Relaxed point defects in Zr2N2S (P63/mmc)

Each is one defect in a periodic cell, named by the atoms that it adds and removes. Nearby atoms may have rearranged, and its site needn't be the most stable one. Unless it was free, the lattice is the bulk crystal's, which may come from another functional.

One interstitial S atom (N28S15Zr28, charge -2), loosely relaxed in r2SCAN:
71
Lattice="7.2335 6.2644 0 -1.8084 9.3966 0 0 0 12.871" pbc="T T T"
S -0.001 0.006 0.019
N 0.027 4.187 0.907
N 3.585 4.195 0.906
N 1.801 7.287 0.901
N 3.623 10.442 0.893
N 5.264 7.419 0.998
N 0.191 10.514 0.976
N 5.397 13.381 0.976
Zr 0.017 2.09 1.309
Zr 1.804 5.22 1.329
Zr 5.408 5.237 1.304
Zr -0.004 8.34 1.314
Zr 1.885 11.534 1.349
Zr 3.536 8.388 1.355
Zr 5.437 11.401 1.352
S 0.002 0.004 3.282
S 1.797 3.14 3.269
S 0.007 6.269 3.27
S 3.602 6.255 3.276
S 1.804 9.392 3.284
S 5.429 9.402 3.284
S 3.606 12.536 3.283
Zr 0.001 2.087 5.139
Zr 1.809 5.221 5.136
Zr 5.427 5.22 5.136
Zr 0 8.354 5.139
Zr 3.616 8.351 5.139
Zr 1.81 11.487 5.137
Zr 5.428 11.484 5.139
N 0.001 4.177 5.588
N 3.614 4.176 5.588
N 1.808 7.308 5.59
N 5.426 7.306 5.586
N 0.001 10.443 5.588
N 3.618 10.44 5.583
N 5.426 13.573 5.586
N 0 2.089 7.316
N 1.808 5.222 7.318
N 5.424 5.219 7.313
N -0.002 8.355 7.315
N 3.618 8.351 7.312
N 1.811 11.485 7.312
N 5.423 11.483 7.314
Zr -0.002 4.18 7.763
Zr 3.616 4.173 7.762
Zr 1.808 7.31 7.762
Zr 5.427 7.307 7.761
Zr -0.001 10.441 7.764
Zr 3.614 10.438 7.763
Zr 5.423 13.573 7.762
S 1.819 3.125 9.617
S -0.002 6.262 9.616
S 3.623 6.269 9.619
S 7.233 6.263 9.621
S 1.822 9.406 9.628
S 5.416 9.393 9.632
S 3.626 12.52 9.632
Zr -0.013 4.264 11.549
Zr 1.888 7.275 11.548
Zr 3.539 4.127 11.554
Zr 5.43 7.322 11.588
Zr 0.016 10.423 11.598
Zr 3.619 10.442 11.575
Zr 5.407 13.576 11.595
N 0.027 2.284 11.922
N 5.236 5.146 11.927
N 0.158 8.242 11.905
N 1.802 5.221 12.009
N 3.624 8.374 12.002
N 1.838 11.466 11.997
N 5.396 11.479 11.994

One interstitial S atom (N28S15Zr28, charge -1, atomic moments summing to 0.8 μB), loosely relaxed in r2SCAN:
71
Lattice="7.2335 6.2644 0 -1.8084 9.3966 0 0 0 12.871" pbc="T T T"
S 7.229 6.268 0.021
N 0.04 4.2 0.905
N 3.582 4.185 0.903
N 1.802 7.322 0.906
N 5.364 7.368 0.916
N 3.625 10.401 0.885
N 0.19 10.519 0.976
N 5.4 13.367 0.976
Zr 0.069 2.118 1.315
Zr 1.812 5.233 1.335
Zr 5.414 5.177 1.317
Zr 3.587 8.354 1.337
Zr 0.008 8.34 1.379
Zr 5.436 11.387 1.355
Zr 1.893 11.519 1.352
S 3.624 6.258 3.244
S 1.805 3.147 3.267
S 0.013 6.264 3.27
S -1.805 9.397 3.27
S 1.819 9.387 3.274
S 5.437 9.379 3.257
S 3.611 12.524 3.273
Zr 0.003 2.086 5.14
Zr 1.808 5.219 5.142
Zr 5.43 5.218 5.142
Zr 0.004 8.354 5.146
Zr 3.616 8.353 5.139
Zr 1.812 11.487 5.139
Zr 5.429 11.484 5.141
N -0.002 4.175 5.585
N 3.616 4.178 5.585
N 1.812 7.305 5.586
N 5.424 7.306 5.581
N 0.002 10.442 5.584
N 3.622 10.44 5.578
N 5.427 13.572 5.585
N -0.002 2.09 7.317
N 1.803 5.221 7.323
N 5.423 5.22 7.317
N 0 8.357 7.32
N 3.612 8.356 7.314
N 1.809 11.484 7.316
N 5.427 11.487 7.316
Zr -0.004 4.178 7.761
Zr 3.614 4.175 7.762
Zr 1.808 7.308 7.761
Zr 5.422 7.309 7.755
Zr -0.005 10.444 7.76
Zr 3.617 10.441 7.759
Zr 5.422 13.576 7.762
S 1.815 3.138 9.628
S -0.012 6.284 9.644
S 3.605 6.275 9.627
S 7.23 6.267 9.633
S 5.411 9.397 9.632
S 3.619 12.514 9.634
S 1.801 9.403 9.658
Zr -0.012 4.276 11.546
Zr 5.416 7.322 11.523
Zr 3.531 4.142 11.551
Zr 1.837 7.308 11.566
Zr 3.613 10.429 11.567
Zr 0.009 10.483 11.586
Zr 5.357 13.546 11.588
N 0.025 2.296 11.924
N 5.235 5.141 11.925
N 1.8 5.261 12.017
N 0.061 8.294 11.988
N 3.623 8.34 11.997
N 1.842 11.475 11.999
N 5.385 11.464 11.996

One interstitial Zr atom (N28S14Zr29, charge +4), relaxed in r2SCAN:
71
Lattice="7.2335 6.2644 0 -1.8084 9.3966 0 0 0 12.871" pbc="T T T"
N -0.006 4.223 0.813
N 3.606 4.186 0.804
N 1.827 7.313 0.805
N 5.423 7.294 0.794
N 3.663 10.417 0.809
N 5.387 13.549 0.815
Zr -0.125 2.181 1.144
N -0.003 10.44 1.065
Zr 5.387 5.208 1.236
Zr 1.817 5.258 1.24
Zr -0.019 8.2 1.158
Zr 3.646 8.327 1.236
Zr 1.955 11.542 1.164
Zr 5.426 11.485 1.301
S 1.814 3.395 3.211
S 7.012 6.114 3.211
S 0.003 6.281 3.21
S 3.616 6.266 3.21
S 2.03 9.305 3.209
S 5.435 9.382 3.211
Zr -0.021 10.449 3.206
S 3.599 12.521 3.21
Zr 5.425 11.487 5.121
Zr 5.385 5.211 5.185
Zr 1.817 5.261 5.182
Zr 3.647 8.33 5.182
Zr -0.122 2.182 5.276
Zr -0.02 8.203 5.262
N -0.002 10.439 5.35
Zr 1.951 11.545 5.256
N -0.006 4.222 5.61
N 3.605 4.186 5.617
N 1.825 7.315 5.615
N 5.424 7.294 5.627
N 3.661 10.417 5.611
N 5.385 13.549 5.607
N 0.028 2.092 7.337
N 1.809 5.243 7.349
N -0.015 8.376 7.329
N 1.797 11.462 7.327
N 5.424 11.49 7.34
N 5.403 5.211 7.352
N 3.634 8.34 7.351
Zr -0.001 4.218 7.805
Zr 3.596 4.185 7.811
Zr 1.826 7.32 7.809
Zr 5.422 7.287 7.814
Zr 0.002 10.44 7.799
Zr 3.647 10.422 7.802
Zr 5.389 13.557 7.803
S 1.809 3.118 9.647
S -0.002 6.284 9.646
S 3.616 6.262 9.646
S -1.791 9.4 9.647
S 1.801 9.404 9.646
S 5.445 9.39 9.645
S 3.602 12.513 9.646
Zr -0.001 4.218 11.487
Zr 3.596 4.185 11.482
Zr 1.826 7.319 11.483
Zr 5.421 7.287 11.477
Zr 0.002 10.441 11.498
Zr 3.648 10.423 11.49
Zr 5.39 13.558 11.49
N 1.808 5.24 11.944
N 5.403 5.21 11.94
N 3.633 8.339 11.939
N 0.026 2.092 11.955
N -0.014 8.371 11.963
N 1.796 11.46 11.965
N 5.424 11.488 11.951

One interstitial Zr atom (N28S14Zr29, charge +3, atomic moments summing to 0.7 μB), loosely relaxed in r2SCAN:
71
Lattice="7.2335 6.2644 0 -1.8084 9.3966 0 0 0 12.871" pbc="T T T"
N 0.002 4.213 0.818
N 3.611 4.178 0.811
N 1.824 7.315 0.811
N 5.414 7.288 0.801
N 3.666 10.417 0.813
N 5.396 13.548 0.819
N -0.005 10.441 1.002
Zr -0.115 2.155 1.141
Zr 5.393 5.204 1.243
Zr 1.82 5.258 1.233
Zr -0.014 8.225 1.173
Zr 3.636 8.332 1.249
Zr 1.941 11.522 1.166
Zr 5.433 11.483 1.296
S 1.845 3.458 3.209
S 7.028 6.105 3.211
S 0.001 6.29 3.211
S 3.615 6.278 3.209
S 1.964 9.331 3.208
S 5.439 9.38 3.211
Zr -0.082 10.56 3.208
S 3.602 12.511 3.21
Zr 5.433 11.483 5.126
Zr 5.393 5.205 5.178
Zr 1.819 5.258 5.188
Zr -0.016 8.227 5.248
Zr 3.636 8.334 5.171
Zr -0.114 2.154 5.279
Zr 1.939 11.523 5.255
N -0.004 10.439 5.415
N 0.003 4.211 5.603
N 3.609 4.177 5.608
N 1.822 7.315 5.609
N 5.412 7.287 5.62
N 3.665 10.416 5.608
N 5.393 13.547 5.602
N 1.815 5.239 7.349
N 5.409 5.207 7.348
N 3.628 8.342 7.346
N -0.014 8.365 7.331
N 1.805 11.462 7.339
N 5.431 11.485 7.34
N 0.014 2.092 7.358
Zr 0.002 4.21 7.797
Zr 3.604 4.178 7.798
Zr 1.821 7.318 7.797
Zr 5.414 7.285 7.803
Zr -0.001 10.438 7.776
Zr 3.649 10.421 7.795
Zr 5.398 13.555 7.792
S 1.815 3.119 9.646
S 0.002 6.282 9.647
S 3.618 6.261 9.646
S -1.796 9.396 9.647
S 1.8 9.398 9.646
S 5.44 9.387 9.647
S 3.609 12.509 9.646
Zr 0.002 4.212 11.494
Zr 3.605 4.179 11.493
Zr 1.822 7.318 11.494
Zr 5.416 7.286 11.489
Zr -0.002 10.44 11.517
Zr 3.65 10.422 11.497
Zr 5.399 13.557 11.501
N 0.014 2.094 11.934
N 1.814 5.238 11.943
N 5.41 5.206 11.944
N 3.628 8.34 11.946
N -0.014 8.363 11.96
N 1.805 11.462 11.953
N 5.429 11.484 11.953

N in place of one Zr atom (N29S14Zr27, charge +1), loosely relaxed in r2SCAN:
70
Lattice="7.2335 6.2644 0 -1.8084 9.3966 0 0 0 12.871" pbc="T T T"
N 0.567 2.405 0.401
N 1.5 1.548 0.792
N 0.34 3.656 0.767
N 5.238 7.227 0.82
N 3.643 4.186 0.891
N 1.749 7.281 0.911
N 3.594 10.501 0.896
N 5.436 13.504 0.899
Zr 3.605 8.339 1.347
Zr 1.889 5.19 1.388
Zr 5.449 5.277 1.357
Zr -0.069 8.297 1.384
Zr 5.38 11.407 1.37
Zr 1.795 11.568 1.388
S -0.009 6.166 3.126
S 1.712 9.439 3.139
S 3.611 6.273 3.232
S -1.796 9.368 3.229
S 5.397 9.408 3.228
S 3.621 12.526 3.225
S 1.875 3.179 3.327
Zr 0 2.097 5.029
Zr 1.834 5.206 5.132
Zr 5.46 5.225 5.129
Zr -0.023 8.356 5.12
Zr 3.621 8.357 5.121
Zr 5.395 11.446 5.123
Zr 1.787 11.52 5.139
N 1.796 7.316 5.542
N -0.003 4.19 5.556
N 3.659 4.207 5.614
N 5.422 7.311 5.562
N -0.007 10.434 5.564
N 3.572 10.434 5.582
N 5.436 13.532 5.577
N -0.006 2.097 7.288
N 1.809 5.223 7.325
N 5.46 5.231 7.337
N -0.009 8.35 7.312
N 3.612 8.346 7.32
N 1.788 11.505 7.334
N 5.404 11.459 7.326
Zr -0.01 4.164 7.712
Zr 1.803 7.31 7.734
Zr 5.438 7.316 7.746
Zr -0.02 10.441 7.722
Zr 3.633 4.193 7.763
Zr 3.595 10.435 7.755
Zr 5.428 13.557 7.752
S -0.002 0.013 9.69
S 1.802 3.134 9.663
S -0.009 6.297 9.697
S 3.595 6.253 9.711
S 1.796 9.388 9.67
S 5.43 9.374 9.696
S 3.632 12.499 9.716
Zr 0.018 4.221 11.41
Zr 0.035 10.42 11.412
Zr 3.617 4.166 11.569
Zr 1.77 7.32 11.613
Zr 5.324 7.264 11.639
Zr 3.615 10.446 11.592
Zr 5.431 13.564 11.605
N -0.016 2.077 12.048
N 1.778 5.212 12.049
N 5.445 5.159 12.009
N 3.532 8.395 12.021
N 1.761 11.454 12.044
N -0.023 8.464 12.113
N 5.532 11.413 12.1

N in place of one Zr atom (N29S14Zr27, charge -1), loosely relaxed in r2SCAN:
70
Lattice="7.2335 6.2644 0 -1.8084 9.3966 0 0 0 12.871" pbc="T T T"
N 6.733 8.09 0.622
N 5.59 7.415 0.688
N 0.008 4.4 0.829
N 0.168 10.329 0.833
N 3.663 4.185 0.876
N 1.845 7.331 0.892
N 3.61 10.419 0.875
N 5.397 13.574 0.874
Zr 1.808 5.215 1.333
Zr 5.457 5.191 1.336
Zr 0.01 8.361 1.329
Zr 3.614 8.392 1.334
Zr 1.788 11.466 1.33
Zr 5.448 11.474 1.336
S 0.008 6.274 3.242
S 3.672 6.298 3.165
S 1.821 9.394 3.237
S 3.62 12.535 3.226
S 1.839 3.16 3.259
S 5.392 9.413 3.257
S 5.419 15.619 3.261
Zr 0.008 2.09 5.012
Zr 1.815 5.2 5.105
Zr 5.473 5.222 5.111
Zr -0.011 8.344 5.103
Zr 3.623 8.385 5.103
Zr 1.784 11.516 5.107
Zr 5.419 11.457 5.114
N 5.419 7.313 5.543
N 0.005 4.175 5.56
N 3.649 4.207 5.576
N 1.819 7.3 5.551
N -0.001 10.434 5.554
N 3.583 10.467 5.584
N 5.44 13.536 5.591
N 0.001 2.088 7.278
N 1.809 5.207 7.309
N 5.454 5.23 7.309
N 0.004 8.352 7.309
N 3.614 8.365 7.302
N 1.778 11.506 7.318
N 5.421 11.458 7.318
Zr 0.001 4.159 7.736
Zr 3.629 4.184 7.731
Zr 1.806 7.304 7.718
Zr 5.437 7.32 7.688
Zr -0.016 10.443 7.731
Zr 3.598 10.447 7.742
Zr 5.434 13.556 7.746
S 3.595 6.245 9.614
S 3.615 12.536 9.641
S 0.008 0.016 9.665
S 1.755 3.098 9.732
S 0.003 6.25 9.664
S 1.809 9.39 9.672
S 5.44 9.384 9.658
Zr 5.317 7.248 11.344
Zr 3.619 4.166 11.574
Zr 1.801 7.304 11.574
Zr 3.615 10.436 11.561
Zr 5.408 13.572 11.561
Zr 0.003 4.238 11.658
Zr 0.041 10.41 11.662
N 1.858 5.237 11.99
N 5.419 5.259 12.004
N -0.013 8.292 11.991
N 3.64 8.327 12.003
N 1.838 11.502 11.989
N 5.377 11.495 11.981
N -0.126 2.023 12.17

N in place of one Zr atom (N29S14Zr27, charge -3), loosely relaxed in r2SCAN:
70
Lattice="7.2335 6.2644 0 -1.8084 9.3966 0 0 0 12.871" pbc="T T T"
N 6.06 8.479 0.189
N 5.536 7.313 0.806
N 3.682 4.179 0.865
N 0.071 4.486 0.856
N 1.85 7.336 0.899
N 0.169 10.328 0.886
N 3.605 10.441 0.88
N 5.425 13.562 0.881
Zr 1.866 5.245 1.32
Zr 5.49 5.269 1.257
Zr 0.022 8.357 1.339
Zr 3.663 8.381 1.275
Zr 1.802 11.472 1.33
Zr 5.472 11.46 1.32
S 3.675 6.29 3.2
S 1.854 3.157 3.278
S 0.022 6.277 3.28
S -1.783 9.352 3.297
S 1.838 9.388 3.265
S 5.416 9.417 3.274
S 3.633 12.531 3.257
Zr 0.019 2.081 5.029
Zr 1.826 5.196 5.111
Zr 5.48 5.215 5.106
Zr 0.001 8.34 5.113
Zr 3.637 8.373 5.103
Zr 1.799 11.505 5.113
Zr 5.427 11.451 5.121
N 0.014 4.169 5.575
N 3.653 4.201 5.588
N 1.833 7.295 5.568
N 5.435 7.306 5.558
N 0.009 10.432 5.574
N 3.596 10.455 5.597
N 5.446 13.533 5.604
N 0.007 2.083 7.284
N 1.814 5.203 7.314
N 5.455 5.219 7.307
N 0.009 8.341 7.311
N 3.628 8.352 7.299
N 1.79 11.501 7.318
N 5.431 11.453 7.322
Zr 3.633 4.179 7.744
Zr 1.818 7.301 7.734
Zr 5.441 7.307 7.717
Zr 0.007 4.152 7.752
Zr -0.008 10.435 7.754
Zr 3.606 10.435 7.755
Zr 5.436 13.553 7.757
S 3.613 6.249 9.607
S -1.801 9.392 9.638
S 1.801 9.387 9.627
S 3.622 12.508 9.624
S 1.768 3.095 9.704
S 0.006 6.237 9.652
S 5.424 9.383 9.65
Zr 5.374 7.278 11.44
Zr 3.638 4.149 11.575
Zr 1.789 7.296 11.574
Zr 3.616 10.415 11.577
Zr 5.43 13.546 11.566
Zr 0.007 4.192 11.695
Zr -0.009 10.416 11.72
N 5.46 5.178 11.939
N 1.875 5.225 11.969
N -0.014 8.312 11.999
N 3.53 8.35 11.961
N 1.819 11.483 11.987
N 5.398 11.477 11.983
N -0.073 2.006 12.124

N in place of one Zr atom (N29S14Zr27, charge -5), loosely relaxed in r2SCAN:
70
Lattice="7.2335 6.2644 0 -1.8084 9.3966 0 0 0 12.871" pbc="T T T"
N 1.678 2.417 0.511
N 5.206 7.217 0.837
N 3.707 4.209 0.909
N -0.062 4.42 0.929
N 1.754 7.279 0.908
N 3.647 10.426 0.881
N -0.091 10.498 0.89
N 5.448 13.597 0.882
Zr 1.779 5.144 1.314
Zr 5.451 5.277 1.312
Zr 3.596 8.328 1.295
Zr -0.027 8.462 1.263
Zr 1.8 11.503 1.345
Zr 5.415 11.513 1.337
S 1.776 9.41 3.245
S -0.031 6.286 3.309
S 3.588 6.261 3.294
S 5.379 9.404 3.321
S 3.594 12.53 3.274
S 5.395 15.632 3.315
S 1.829 3.165 3.367
Zr -0.019 2.09 5.06
Zr 1.796 5.202 5.133
Zr 5.427 5.226 5.133
Zr -0.043 8.335 5.114
Zr 3.604 8.36 5.114
Zr 1.763 11.507 5.14
Zr 5.394 11.451 5.129
N -0.022 4.177 5.601
N 3.623 4.195 5.621
N 1.786 7.31 5.578
N 5.405 7.312 5.592
N -0.023 10.428 5.583
N 3.561 10.447 5.601
N 5.395 13.542 5.607
N -0.018 2.088 7.296
N 1.785 5.214 7.32
N 5.415 5.227 7.318
N -0.025 8.338 7.298
N 3.588 8.339 7.296
N 1.763 11.496 7.318
N 5.398 11.463 7.313
Zr -0.033 4.163 7.775
Zr 3.601 4.182 7.775
Zr 1.778 7.305 7.75
Zr 5.409 7.313 7.762
Zr -0.034 10.432 7.755
Zr 3.581 10.426 7.763
Zr 5.404 13.562 7.765
S 1.812 3.138 9.637
S -0.001 6.238 9.637
S 3.589 6.248 9.632
S 1.767 9.387 9.603
S 5.349 9.396 9.571
S 3.618 12.517 9.602
S 5.419 15.613 9.578
Zr 3.631 4.116 11.64
Zr 1.757 7.28 11.616
Zr 5.344 7.263 11.602
Zr 3.64 10.414 11.58
Zr -0.077 10.546 11.589
Zr 5.438 13.551 11.581
N -0.19 2.009 11.684
Zr -0.002 4.056 11.772
N 1.931 11.447 11.931
N 1.84 5.182 12.019
N 5.453 5.151 11.959
N 3.509 8.346 11.975
N -0.024 8.367 11.969
N 5.424 11.481 11.975

N in place of one Zr atom (N29S14Zr27, charge -2, atomic moments summing to 0.7 μB), loosely relaxed in r2SCAN:
70
Lattice="7.2335 6.2644 0 -1.8084 9.3966 0 0 0 12.871" pbc="T T T"
N 6.155 8.428 0.416
N 0.07 4.489 0.813
N 5.567 7.264 0.798
N 3.669 4.166 0.863
N 1.873 7.356 0.884
N 0.117 10.34 0.874
N 3.592 10.438 0.864
N 5.429 13.547 0.87
Zr 5.49 5.191 1.296
Zr 1.86 5.25 1.316
Zr 0.024 8.356 1.332
Zr 3.688 8.388 1.298
Zr 5.471 11.442 1.312
Zr 1.776 11.461 1.329
S 3.678 6.287 3.197
S 1.834 9.391 3.246
S 3.631 12.528 3.239
S 1.848 3.158 3.273
S 0.023 6.276 3.259
S -1.791 9.347 3.282
S 5.411 9.418 3.271
Zr 0.021 2.082 5.024
Zr 1.825 5.197 5.106
Zr 5.48 5.219 5.105
Zr 0 8.339 5.108
Zr 3.632 8.375 5.101
Zr 1.797 11.509 5.109
Zr 5.427 11.455 5.115
N 0.012 4.171 5.57
N 3.657 4.204 5.585
N 1.828 7.296 5.563
N 5.433 7.311 5.551
N 0.012 10.431 5.567
N 3.594 10.459 5.592
N 5.446 13.533 5.598
N 0.015 2.082 7.284
N 1.817 5.205 7.317
N 5.464 5.226 7.31
N 0.005 8.347 7.314
N 3.626 8.356 7.296
N 1.786 11.505 7.321
N 5.43 11.454 7.32
Zr 0.007 4.151 7.741
Zr 3.639 4.184 7.735
Zr 1.819 7.306 7.727
Zr 5.444 7.317 7.702
Zr -0.002 10.437 7.746
Zr 5.438 13.549 7.748
Zr 3.606 10.437 7.751
S 3.629 6.25 9.61
S 1.81 9.383 9.645
S 5.436 9.371 9.646
S 3.616 12.516 9.63
S 0.007 0.012 9.673
S 1.748 3.094 9.733
S 0.011 6.254 9.657
Zr 5.353 7.227 11.41
Zr 3.622 4.138 11.567
Zr 0.016 4.255 11.643
Zr 1.817 7.317 11.571
Zr 3.605 10.426 11.564
Zr 5.428 13.553 11.558
Zr -0.032 10.417 11.718
N 5.435 5.183 11.958
N 1.89 5.255 11.963
N -0.003 8.313 11.996
N 3.631 8.33 11.97
N 1.796 11.468 11.984
N 5.384 11.477 11.966
N -0.182 2.064 12.195

N in place of one Zr atom (N29S14Zr27, charge -4, atomic moments summing to 0.7 μB), loosely relaxed in r2SCAN:
70
Lattice="7.2335 6.2644 0 -1.8084 9.3966 0 0 0 12.871" pbc="T T T"
N 1.686 2.34 0.534
N 5.2 7.216 0.836
N 3.712 4.208 0.911
N -0.032 4.372 0.877
N 1.752 7.275 0.902
N 3.616 10.44 0.889
N -0.079 10.464 0.916
N 5.46 13.565 0.885
Zr 1.792 5.149 1.3
Zr 5.46 5.276 1.318
Zr 3.599 8.326 1.31
Zr -0.035 8.389 1.289
Zr 5.437 11.468 1.327
Zr 1.832 11.525 1.409
S -0.021 6.275 3.284
S 3.59 6.263 3.286
S 1.781 9.401 3.252
S 5.383 9.406 3.303
S 3.607 12.533 3.273
S 5.404 15.632 3.298
S 1.837 3.165 3.351
Zr -0.019 2.092 5.056
Zr 1.803 5.21 5.13
Zr 5.428 5.23 5.131
Zr -0.041 8.338 5.115
Zr 3.605 8.363 5.114
Zr 1.77 11.507 5.145
Zr 5.396 11.453 5.127
N -0.018 4.179 5.589
N 3.624 4.197 5.618
N 1.786 7.313 5.576
N 5.407 7.313 5.586
N -0.023 10.43 5.58
N 3.567 10.449 5.601
N 5.399 13.545 5.601
N -0.018 2.092 7.294
N 1.785 5.219 7.322
N 5.417 5.229 7.32
N -0.023 8.342 7.301
N 3.587 8.343 7.299
N 1.765 11.499 7.321
N 5.399 11.469 7.315
Zr 1.78 7.309 7.747
Zr -0.031 4.165 7.765
Zr 3.599 4.185 7.773
Zr 5.409 7.318 7.758
Zr -0.035 10.436 7.751
Zr 3.583 10.43 7.764
Zr 5.406 13.564 7.76
S 1.807 3.139 9.641
S 3.596 6.256 9.644
S 1.761 9.397 9.617
S 5.344 9.405 9.579
S 3.606 12.521 9.623
S 5.413 15.617 9.588
S -0.004 6.242 9.656
Zr 3.647 4.136 11.621
Zr 1.766 7.289 11.602
Zr 5.342 7.279 11.604
Zr 3.59 10.432 11.587
Zr -0.124 10.528 11.555
Zr 5.44 13.545 11.577
N -0.193 2.04 11.696
Zr -0.02 4.097 11.693
N 1.857 5.182 12.004
N 5.475 5.159 11.971
N -0.014 8.379 11.989
N 3.507 8.373 11.986
N 1.842 11.46 11.98
N 5.388 11.471 11.978

S in place of one N atom (N27S15Zr28, charge +1), loosely relaxed in r2SCAN:
70
Lattice="7.2335 6.2644 0 -1.8084 9.3966 0 0 0 12.871" pbc="T T T"
N 0.002 4.173 0.867
N 3.611 4.161 0.873
N 1.808 7.307 0.876
N 5.427 7.308 0.867
N 0 10.441 0.867
N 3.634 10.439 0.873
N 5.418 13.584 0.872
Zr 0.001 2.086 1.288
Zr 1.809 5.216 1.306
Zr 5.415 5.217 1.306
Zr -0.001 8.352 1.306
Zr 3.62 8.35 1.307
Zr 1.817 11.472 1.306
Zr 5.431 11.493 1.305
S 1.805 3.129 3.201
S -0.009 6.27 3.207
S 3.612 6.258 3.207
S 7.229 6.266 3.203
S 1.815 9.399 3.206
S 5.426 9.399 3.203
S 3.615 12.528 3.213
Zr 0.001 2.089 4.956
Zr 1.804 5.215 5.093
Zr 5.401 5.212 5.097
Zr 3.625 8.347 5.095
Zr 0.003 8.361 5.094
Zr 1.829 11.465 5.096
Zr 5.434 11.509 5.099
N 1.809 7.306 5.532
N 3.588 4.141 5.552
N -0.006 4.184 5.565
N 5.418 7.292 5.568
N 0.016 10.441 5.564
N 3.663 10.43 5.554
N 5.412 13.613 5.554
N 5.353 5.171 7.298
N 1.834 5.252 7.291
N 0.017 8.314 7.292
N 3.575 8.356 7.292
N 1.884 11.445 7.294
N 5.425 11.567 7.299
S 0 2.086 7.428
Zr 3.587 4.117 7.745
Zr 1.807 7.306 7.731
Zr 3.681 10.442 7.743
Zr 5.391 13.624 7.745
Zr 0.002 4.444 7.815
Zr 5.19 7.167 7.814
Zr 0.235 10.304 7.812
S 1.851 3.139 9.667
S 3.576 6.235 9.658
S 0.005 6.311 9.66
S 1.855 9.37 9.656
S 5.401 9.419 9.668
S 3.62 12.524 9.658
S 5.417 15.619 9.666
Zr 0.002 4.178 11.566
Zr 3.612 4.154 11.564
Zr 1.808 7.307 11.583
Zr 5.423 7.308 11.566
Zr 0.001 10.438 11.566
Zr 3.638 10.444 11.564
Zr 5.411 13.587 11.564
N 0.001 2.086 11.984
N 1.808 5.221 11.998
N 5.406 5.223 11.998
N 3.615 8.348 11.998
N 0.002 8.353 11.998
N 1.816 11.463 11.999
N 5.439 11.498 11.998

S in place of one Zr atom (N28S15Zr27, charge +2), loosely relaxed in r2SCAN:
70
Lattice="7.2335 6.2644 0 -1.8084 9.3966 0 0 0 12.871" pbc="T T T"
S 0.001 2.089 0.579
N 5.861 7.543 0.846
N 1.386 1.304 0.852
N -0.008 3.685 0.851
N 3.654 4.191 0.905
N 1.808 7.313 0.923
N 3.584 10.462 0.902
N 5.425 13.533 0.901
Zr 1.84 5.167 1.379
Zr 5.525 5.249 1.375
Zr -0.053 8.354 1.379
Zr 3.647 8.4 1.374
Zr 5.409 11.38 1.372
Zr 1.73 11.547 1.376
S -0.004 6.193 3.125
S 3.679 6.303 3.124
S 1.743 9.434 3.133
S 3.616 12.53 3.192
S 1.86 3.182 3.282
S 5.357 9.416 3.283
S 5.433 15.596 3.278
Zr -0.004 2.09 5.039
Zr 1.822 5.207 5.128
Zr 5.47 5.215 5.139
Zr -0.016 8.35 5.124
Zr 3.619 8.375 5.127
Zr 1.789 11.525 5.134
Zr 5.398 11.453 5.134
N 0.001 4.186 5.548
N 1.809 7.306 5.522
N 0 10.438 5.548
N 3.65 4.213 5.587
N 5.413 7.303 5.551
N 3.569 10.453 5.582
N 5.447 13.529 5.586
N -0.007 2.092 7.285
N 1.807 5.224 7.316
N 5.456 5.221 7.337
N 0.011 8.356 7.315
N 3.61 8.354 7.315
N 1.79 11.508 7.335
N 5.41 11.465 7.334
Zr -0.004 4.164 7.707
Zr 1.811 7.306 7.722
Zr 5.433 7.313 7.709
Zr -0.015 10.45 7.706
Zr 3.6 10.441 7.747
Zr 3.626 4.191 7.75
Zr 5.437 13.561 7.75
S 1.824 3.149 9.661
S 0.005 6.292 9.708
S 3.595 6.251 9.703
S -1.797 9.377 9.66
S 1.832 9.381 9.713
S 5.406 9.403 9.659
S 3.623 12.524 9.758
Zr 0.003 4.232 11.422
Zr 5.379 7.282 11.424
Zr 0.048 10.419 11.422
Zr 3.609 4.177 11.599
Zr 1.807 7.311 11.642
Zr 3.62 10.44 11.6
Zr 5.426 13.582 11.6
N 0.003 2.09 11.827
N 1.753 5.195 12.088
N 5.411 5.284 12.076
N 3.669 8.314 12.085
N 0.003 8.419 12.089
N 1.76 11.448 12.079
N 5.485 11.462 12.077

S in place of one Zr atom (N28S15Zr27, charge -2), loosely relaxed in r2SCAN:
70
Lattice="7.2335 6.2644 0 -1.8084 9.3966 0 0 0 12.871" pbc="T T T"
N 0.087 4.477 0.787
N 5.435 7.175 0.834
N 0.103 10.332 0.844
N 3.651 4.155 0.864
N 1.868 7.348 0.869
S 6.468 8.512 0.86
N 3.568 10.467 0.862
N 5.44 13.528 0.868
Zr 5.469 5.13 1.33
Zr 1.869 5.255 1.309
Zr 0.021 8.351 1.318
Zr 3.672 8.4 1.291
Zr 5.462 11.428 1.293
Zr 1.75 11.456 1.324
S 3.648 6.274 3.228
S 1.816 9.391 3.243
S 3.621 12.516 3.244
S 1.844 3.161 3.278
S 0.018 6.268 3.251
S 5.37 9.425 3.318
S 5.428 15.6 3.285
Zr 0.012 2.081 5.036
Zr 1.824 5.203 5.108
Zr 5.465 5.222 5.114
Zr -0.013 8.341 5.107
Zr 3.618 8.371 5.112
Zr 1.791 11.508 5.114
Zr 5.422 11.461 5.125
N 0.008 4.174 5.57
N 3.651 4.198 5.593
N 1.81 7.303 5.567
N 5.423 7.313 5.561
N 0.004 10.431 5.566
N 3.59 10.46 5.595
N 5.435 13.539 5.6
N 0.008 2.082 7.283
N 1.815 5.213 7.317
N 5.455 5.231 7.319
N -0.005 8.353 7.317
N 3.614 8.355 7.3
N 1.786 11.503 7.322
N 5.427 11.463 7.319
Zr 0.004 4.156 7.735
Zr 3.63 4.185 7.744
Zr 1.808 7.308 7.728
Zr 5.434 7.321 7.713
Zr -0.007 10.443 7.74
Zr 5.43 13.557 7.747
Zr 3.605 10.439 7.75
S 0.01 6.264 9.648
S 3.636 6.265 9.624
S 1.809 9.391 9.644
S 5.431 9.384 9.627
S 3.62 12.521 9.63
S 0.008 0.024 9.687
S 1.767 3.113 9.695
Zr 5.373 7.237 11.458
Zr 3.627 4.151 11.556
Zr 0.027 4.271 11.58
Zr 1.829 7.325 11.562
Zr 3.603 10.442 11.558
Zr 5.429 13.559 11.562
Zr -0.009 10.419 11.677
N 1.897 5.262 11.95
N 5.435 5.18 11.976
N 0.005 8.304 11.981
N 3.652 8.358 11.974
N 1.791 11.482 11.969
N 5.39 11.476 11.956
N -0.14 2.131 12.098
